Relaxed point defects in Zr4Y3FO12 (R3)

Each is one defect in a periodic cell, named by the atoms that it adds and removes. Nearby atoms may have rearranged, and its site needn't be the most stable one. Unless it was free, the lattice is the bulk crystal's, which may come from another functional.

One interstitial H atom (F4HO48Y12Zr16, charge +1), loosely relaxed in r2SCAN:
81
Lattice="-4.8602 -8.4181 0 4.8602 -8.4181 0 0 -5.612 11.9865" pbc="T T T"
Zr 0 -16.818 0.06
Y -0.828 -13.275 0.069
Y 2.175 -10.911 0.067
Y -1.368 -9.475 0.073
O 1.335 -13.015 0.644
O -2.226 -11.484 0.653
O 0.879 -9.162 0.652
O -2.884 -7.984 0.81
O 3.511 -6.912 0.804
O -0.631 -1.922 0.783
O 1.125 -7.01 1.969
O -1.779 -5.852 1.971
O 0.644 -3.925 1.957
F -0.003 -16.855 2.324
O -0.632 -12.927 2.414
O 1.798 -10.933 2.409
O -1.159 -9.824 2.421
Zr 1.559 -12.972 2.815
Zr -2.289 -11.706 2.812
Zr 0.724 -8.991 2.813
Y 4.046 -10.519 2.984
Y -1.386 -15.094 3.054
Y -2.662 -8.104 3.066
Zr -0.001 -5.605 3.058
O 0.871 -14.786 3.654
O -3.517 -10.239 3.683
O 2.628 -8.701 3.668
O -2.881 -13.591 3.798
O 3.524 -12.492 3.826
O -0.628 -7.53 3.795
O 1.143 -12.639 4.973
O -1.719 -11.51 4.972
O 0.617 -9.537 4.969
H -0.162 -17.359 5.104
F 0.004 -5.623 5.301
O -0.501 -18.214 5.438
O -1.164 -15.446 5.413
O -3.087 -8.14 5.415
Zr 0.713 -14.604 5.825
Zr 2.439 -8.844 5.848
Zr -3.144 -10.191 5.873
Zr 0.045 -11.246 6.047
Y -2.664 -13.685 6.059
Y 3.47 -12.368 6.075
Y -0.851 -7.652 6.065
O 2.638 -14.303 6.633
O -4.028 -11.934 6.582
O 1.31 -7.364 6.634
O 2.066 -10.771 6.735
O -0.613 -13.161 6.798
O -1.318 -9.718 6.81
O 0.669 -15.186 7.941
O 1.161 -18.257 7.974
O -1.814 -17.073 7.967
F 0.044 -11.217 8.259
O -3.074 -13.707 8.381
O 3.707 -12.637 8.4
O -0.64 -7.307 8.41
Zr 2.568 -14.525 8.837
Zr -4.137 -11.801 8.822
Zr 1.56 -7.329 8.847
Zr -0.006 -16.831 9.043
Y -0.824 -13.269 9.068
Y 2.205 -10.897 9.059
Y -1.368 -9.478 9.079
O 1.339 -13.006 9.631
O -2.203 -11.493 9.631
O 0.876 -9.165 9.637
O -0.621 -18.758 9.78
O 1.974 -16.407 9.801
O -1.351 -15.314 9.794
O 0.666 -20.779 10.935
O -3.743 -15.427 10.947
O 3.085 -14.28 10.945
F -0.012 -16.834 11.291
O -0.63 -12.918 11.414
O 1.8 -10.92 11.396
O -1.156 -9.825 11.41
Zr 1.568 -12.961 11.805
Zr -2.287 -11.705 11.81
Zr 0.729 -8.998 11.8

One interstitial H atom (F4HO48Y12Zr16, charge -3), loosely relaxed in r2SCAN:
81
Lattice="-4.8602 -8.4181 0 4.8602 -8.4181 0 0 -5.612 11.9865" pbc="T T T"
Zr -0.009 -16.835 0.092
Y -0.939 -13.19 0.112
Y 2.193 -10.931 0.129
Y -1.345 -9.456 0.134
O 1.266 -13.085 0.648
O 0.921 -9.126 0.716
O -2.247 -11.425 0.802
O 3.496 -6.89 0.812
O -0.624 -1.93 0.791
O -2.869 -7.999 0.861
O 1.137 -6.949 1.998
O -1.771 -5.822 1.973
O 0.629 -3.948 2.013
F -0.014 -16.826 2.294
O 1.786 -11.028 2.4
O -0.668 -12.954 2.452
O -1.107 -9.773 2.467
Zr 1.534 -13.001 2.827
Zr -2.287 -11.686 2.889
Zr 0.73 -8.87 2.948
Y 4.07 -10.586 3.032
Y -1.5 -15.137 3.124
Y -2.726 -8.12 3.104
Zr 0.015 -5.606 3.143
O 2.764 -8.9 3.526
O 0.827 -14.809 3.686
O -3.54 -10.185 3.663
O -0.771 -7.499 3.816
O -2.882 -13.471 3.879
O 3.497 -12.571 3.88
H 1.495 -7.35 4.45
O 1.075 -12.627 4.968
O -1.741 -11.359 4.957
O 0.625 -9.56 4.951
O -1.154 -15.487 5.442
O 4.226 -10.135 5.444
F -0.02 -5.639 5.396
O -3.088 -8.125 5.471
Zr 2.527 -8.855 5.737
Zr 0.718 -14.608 5.854
Zr -3.311 -10.158 5.878
Y -2.733 -13.885 6.148
Y 3.478 -12.242 6.114
Zr -0.014 -11.235 6.091
Y -0.83 -7.672 6.127
O 2.605 -14.255 6.629
O -3.949 -12.019 6.638
O -0.68 -13.169 6.78
O 1.957 -10.767 6.789
O -1.359 -9.714 6.829
O 1.318 -7.5 6.83
O -1.702 -17.168 7.916
O 1.124 -18.28 7.993
O 0.657 -15.179 7.959
F 0.004 -11.245 8.276
O -3.038 -13.784 8.434
O 3.687 -12.61 8.402
O -0.795 -7.313 8.398
Zr 2.51 -14.525 8.821
Zr -4.111 -11.882 8.821
Zr 1.716 -7.485 9.003
Y -0.82 -13.231 9.07
Y 2.227 -10.753 9.112
Y -1.497 -9.454 9.068
Zr -0.118 -16.898 9.186
O 0.631 -9.205 9.56
O 1.335 -12.964 9.68
O -2.202 -11.501 9.65
O -1.225 -15.195 9.849
O -0.48 -18.901 9.872
O 1.888 -16.397 9.878
O -4.112 -12.512 10.916
O -3.721 -15.428 10.984
O 3.094 -14.286 10.953
F -0.019 -16.823 11.444
O 1.752 -10.913 11.445
O -1.208 -9.827 11.439
O -0.625 -12.907 11.464
Zr 0.789 -9.005 11.742
Zr 1.582 -12.975 11.808
Zr -2.289 -11.703 11.83

One interstitial H atom (F4HO48Y12Zr16, charge -2, atomic moments summing to 0.7 μB), loosely relaxed in r2SCAN:
81
Lattice="-4.8602 -8.4181 0 4.8602 -8.4181 0 0 -5.612 11.9865" pbc="T T T"
Zr -0.009 -16.836 0.093
Y -0.884 -13.253 0.124
Y 2.177 -10.93 0.131
Y -1.326 -9.457 0.144
O 1.291 -13.061 0.653
O -2.222 -11.45 0.743
O 0.915 -9.135 0.709
O -2.867 -7.999 0.842
O 3.485 -6.908 0.831
O -0.641 -1.934 0.8
O 1.126 -6.96 1.989
O -1.769 -5.829 1.973
O 0.64 -3.947 1.991
F -0.009 -16.832 2.292
O -0.661 -12.956 2.445
O 1.778 -11.016 2.413
O -1.114 -9.784 2.46
Zr 1.545 -12.994 2.837
Zr -2.276 -11.683 2.863
Y 4.07 -10.58 3.043
Zr 0.734 -8.883 2.952
Y -1.499 -15.135 3.131
Y -2.727 -8.117 3.1
Zr 0.02 -5.62 3.145
O 2.766 -8.896 3.541
O 0.83 -14.806 3.689
O -3.535 -10.192 3.663
O -0.771 -7.504 3.816
O -2.884 -13.461 3.865
O 3.505 -12.571 3.872
H 1.494 -7.329 4.419
O 1.093 -12.632 4.98
O -1.737 -11.372 4.954
O 0.627 -9.552 4.962
F -0.02 -5.633 5.393
O -1.155 -15.486 5.451
O 4.225 -10.131 5.454
O -3.087 -8.125 5.468
Zr 2.53 -8.854 5.745
Zr 0.721 -14.609 5.846
Zr -3.308 -10.161 5.863
Y -2.728 -13.852 6.131
Y 3.477 -12.25 6.106
Zr -0.019 -11.238 6.091
Y -0.828 -7.678 6.114
O 2.612 -14.274 6.65
O -3.953 -12.004 6.652
O -0.675 -13.171 6.789
O 1.953 -10.776 6.799
O -1.359 -9.715 6.837
O 1.32 -7.475 6.81
O 1.114 -18.264 7.994
O -1.744 -17.149 7.974
O 0.651 -15.181 7.971
F -0.012 -11.252 8.294
O -3.066 -13.764 8.444
O 3.686 -12.609 8.41
O -0.722 -7.306 8.43
Zr 2.536 -14.528 8.833
Zr -4.126 -11.845 8.833
Zr 1.636 -7.435 8.955
Zr -0.066 -16.865 9.133
Y -0.833 -13.26 9.079
Y 2.201 -10.826 9.083
Y -1.447 -9.47 9.081
O 0.704 -9.217 9.598
O 1.333 -12.984 9.663
O -2.216 -11.501 9.658
O -0.562 -18.835 9.85
O 1.925 -16.403 9.86
O -1.286 -15.248 9.854
O -3.756 -15.439 10.987
O 3.092 -14.273 10.956
O -4.165 -12.437 10.952
F -0.023 -16.838 11.386
O -0.622 -12.914 11.448
O 1.784 -10.911 11.427
O -1.191 -9.832 11.443
Zr 1.578 -12.971 11.813
Zr -2.286 -11.707 11.84
Zr 0.755 -9.004 11.796

One interstitial H atom (F4HO48Y12Zr16, atomic moments summing to 0.7 μB), loosely relaxed in r2SCAN:
81
Lattice="-4.8602 -8.4181 0 4.8602 -8.4181 0 0 -5.612 11.9865" pbc="T T T"
Zr 0 -16.838 0.064
Y -0.808 -13.295 0.096
Y 2.194 -10.89 0.096
Y -1.385 -9.494 0.093
O 1.351 -12.994 0.679
O -2.207 -11.507 0.677
O 0.858 -9.174 0.678
O -2.885 -7.991 0.823
O 3.502 -6.926 0.824
O -0.615 -1.927 0.822
O 1.103 -7.017 1.977
O -1.769 -5.873 1.981
O 0.664 -3.955 1.978
F 0.001 -16.84 2.336
O -0.629 -12.935 2.44
O 1.796 -10.918 2.443
O -1.162 -9.831 2.445
Zr 1.576 -12.963 2.842
Zr -2.288 -11.724 2.84
Zr 0.717 -8.995 2.84
Y -1.356 -15.098 3.087
Y 4.031 -10.467 3.088
Y -2.673 -8.111 3.088
Zr 0 -5.615 3.088
O 0.89 -14.78 3.666
O -3.52 -10.222 3.666
O 2.631 -8.675 3.664
O -2.877 -13.616 3.821
O 3.51 -12.523 3.821
O -0.629 -7.54 3.821
O 1.118 -12.626 4.976
O -1.775 -11.5 4.981
O 0.655 -9.556 4.978
F 0.001 -5.615 5.327
O -1.15 -15.439 5.432
O 4.221 -10.118 5.428
O -3.067 -8.125 5.43
Zr 0.728 -14.607 5.835
Zr -3.289 -10.167 5.836
Zr 2.565 -8.907 5.835
Y -2.657 -13.712 6.083
Y 3.487 -12.284 6.082
Zr 0 -11.226 6.077
Y -0.828 -7.678 6.085
O 2.64 -14.293 6.657
O -3.982 -11.977 6.661
O 1.341 -7.403 6.661
O -0.612 -13.155 6.819
O 1.977 -10.795 6.819
O -1.361 -9.73 6.818
O 1.106 -18.244 7.97
O -1.773 -17.095 7.973
O 0.669 -15.18 7.969
F 0 -11.227 8.326
O -3.04 -13.731 8.411
O 3.691 -12.612 8.415
O -0.649 -7.339 8.409
Zr 2.554 -14.53 8.827
Zr -4.136 -11.784 8.828
Zr 1.587 -7.365 8.828
Zr 0 -16.838 9.077
Y -0.825 -13.278 9.085
Y 2.191 -10.908 9.084
Y -1.366 -9.486 9.083
O 1.346 -13.019 9.654
O -2.226 -11.493 9.653
O 0.878 -9.163 9.656
H 0.004 -5.617 9.735
O -0.628 -18.764 9.81
O 1.982 -16.42 9.813
O -1.35 -15.33 9.809
O 0.658 -20.713 11.016
O -3.684 -15.468 11.015
O 3.03 -14.331 11.013
F 0 -16.84 11.312
O -0.637 -12.923 11.422
O 1.792 -10.93 11.422
O -1.15 -9.83 11.426
Zr 1.552 -12.971 11.846
Zr -2.283 -11.698 11.847
Zr 0.737 -9.011 11.846

One interstitial H atom (F8HO96Y24Zr32, charge -1), loosely relaxed in r2SCAN:
161
Lattice="9.7203 -5.612 -5.9933 -9.7203 -5.612 -5.9933 0 11.2241 -5.9933" pbc="T T T"
F -0.001 -0.001 -15.551
Zr -0.007 -5.631 -14.894
Y -0.812 -2.034 -14.928
Y 2.165 0.314 -14.928
Y -1.356 1.719 -14.927
Zr -4.87 2.819 -14.893
Zr 4.875 2.806 -14.892
O 1.349 -1.819 -14.316
O -2.251 -0.26 -14.316
O 0.898 2.079 -14.315
O -1.35 -4.102 -14.165
O 4.226 0.882 -14.164
O -2.879 3.219 -14.163
O 3.091 -3.08 -12.994
O -4.214 -1.141 -12.996
O 1.118 4.219 -12.995
F 0.005 -5.615 -12.657
F -4.867 2.8 -12.655
F 4.857 2.811 -12.654
O -0.636 -1.693 -12.564
O 1.782 0.297 -12.563
O -1.15 1.396 -12.563
Zr 1.568 -1.739 -12.153
Zr -2.292 -0.49 -12.153
Zr 0.72 2.229 -12.153
Y -0.792 -7.691 -11.892
Y 2.205 -5.282 -11.886
Y -1.365 -3.866 -11.907
Zr -4.858 -2.812 -11.905
Zr 4.862 -2.801 -11.905
Y -5.681 0.73 -11.885
Y 4.028 0.752 -11.906
Y -2.667 3.114 -11.906
Y 7.057 3.16 -11.893
Y -6.266 4.532 -11.892
Y 3.472 4.554 -11.886
Zr -0.008 5.612 -11.904
O 1.374 -7.338 -11.278
O -2.215 -5.866 -11.323
O 0.88 -3.552 -11.327
O -3.519 1.012 -11.327
O 6.187 1.016 -11.324
O -7.047 2.482 -11.281
O 2.634 2.541 -11.327
O -3.975 4.85 -11.323
O 5.674 4.861 -11.283
O -1.354 -9.752 -11.2
O -2.874 -2.382 -11.164
O 3.498 -1.297 -11.163
O -0.627 3.678 -11.163
O 9.119 3.706 -11.2
O -7.768 6.045 -11.201
O 4.25 -4.734 -11.148
O -6.225 -1.316 -11.148
O 1.972 6.048 -11.147
O 3.096 -8.678 -10
O -4.189 -6.76 -10.012
O 1.107 -1.404 -10.015
O -1.772 -0.26 -10.014
O 7.946 -0.248 -10.014
O -9.065 1.655 -10.001
O 0.66 1.662 -10.014
O -3.761 7.006 -10.013
O 5.964 7.021 -10.001
F -4.849 -2.805 -9.655
F 4.849 -2.797 -9.655
F -0.006 5.597 -9.654
O -0.636 -7.323 -9.56
O -1.145 -4.213 -9.555
O 4.219 1.116 -9.556
O -3.078 3.096 -9.555
O 6.658 3.112 -9.56
O -6.027 4.21 -9.56
O 1.8 -5.284 -9.529
O -5.481 1.08 -9.532
O 3.676 4.203 -9.531
Zr -2.288 -6.113 -9.153
Zr 6.438 1.076 -9.153
Zr -4.152 5.036 -9.153
Zr 1.581 -7.337 -9.139
Zr 0.726 -3.378 -9.145
Zr -3.291 1.058 -9.146
Zr -7.149 2.298 -9.14
Zr 2.56 2.319 -9.146
Zr 5.563 5.04 -9.14
Y -5.673 -4.858 -8.896
Y 4.046 -4.851 -8.88
Y -2.659 -2.499 -8.897
Y 7.042 -2.483 -8.897
Y -6.232 -1.084 -8.882
Y 3.492 -1.051 -8.897
Zr -0.002 0 -8.912
Y -0.837 3.55 -8.896
Y 2.176 5.932 -8.88
Y -1.371 7.342 -8.895
O -3.506 -4.599 -8.33
O 6.21 -4.579 -8.321
O -7.073 -3.096 -8.32
O 2.634 -3.05 -8.312
O -3.963 -0.757 -8.313
O 5.734 -0.736 -8.33
O 1.324 3.807 -8.312
O -2.232 5.336 -8.33
O 0.857 7.67 -8.322
O -6.198 -6.895 -8.165
O 3.511 -6.905 -8.163
O -0.623 -1.927 -8.17
O 9.066 -1.921 -8.166
O -7.738 0.411 -8.163
O 1.979 0.424 -8.172
O -1.359 1.502 -8.171
O 4.224 6.493 -8.163
O -2.876 8.813 -8.166
O -1.77 -5.886 -7.02
O 0.656 -3.939 -7.002
O -3.742 1.4 -7.004
O 5.981 1.412 -7.022
O 3.08 2.536 -7.001
O -4.215 4.474 -7.021
O 7.766 -5.962 -6.921
O -9.046 -3.73 -6.904
O 1.28 9.703 -6.916
F -0.001 -0.001 -6.67
O 4.208 -4.493 -6.55
O -3.068 -2.514 -6.552
O -5.998 -1.4 -6.551
O 3.709 -1.398 -6.551
O -0.645 3.913 -6.552
O -5.484 -4.508 -6.547
O 6.645 -2.496 -6.547
O 1.783 5.892 -6.549
O -1.164 7.004 -6.547
Zr -3.298 -4.561 -6.152
Zr 5.598 -0.575 -6.152
Zr -2.304 5.136 -6.153
Zr 6.401 -4.538 -6.115
Zr -7.129 -3.271 -6.112
Zr 2.553 -3.276 -6.132
Zr -4.116 -0.573 -6.135
Zr 1.559 3.849 -6.129
Zr 0.728 7.811 -6.113
Y -0.832 -2.07 -5.9
Y 2.209 0.317 -5.902
Y -1.378 1.756 -5.9
O 1.33 -1.777 -5.322
O -2.207 -0.265 -5.325
O 0.87 2.041 -5.32
O -1.37 -4.133 -5.171
O 4.267 0.88 -5.173
O -2.898 3.253 -5.174
O 3.061 -3.042 -3.991
O -4.166 -1.133 -3.993
O 1.104 4.17 -3.988
O -0.674 -1.774 -3.611
O 1.88 0.306 -3.62
O -1.209 1.471 -3.617
Zr 1.539 -1.706 -3.117
Zr -2.254 -0.48 -3.121
Zr 0.705 2.173 -3.111
H 0.018 0.023 -2.146
Zr 0.002 0.003 -0.213
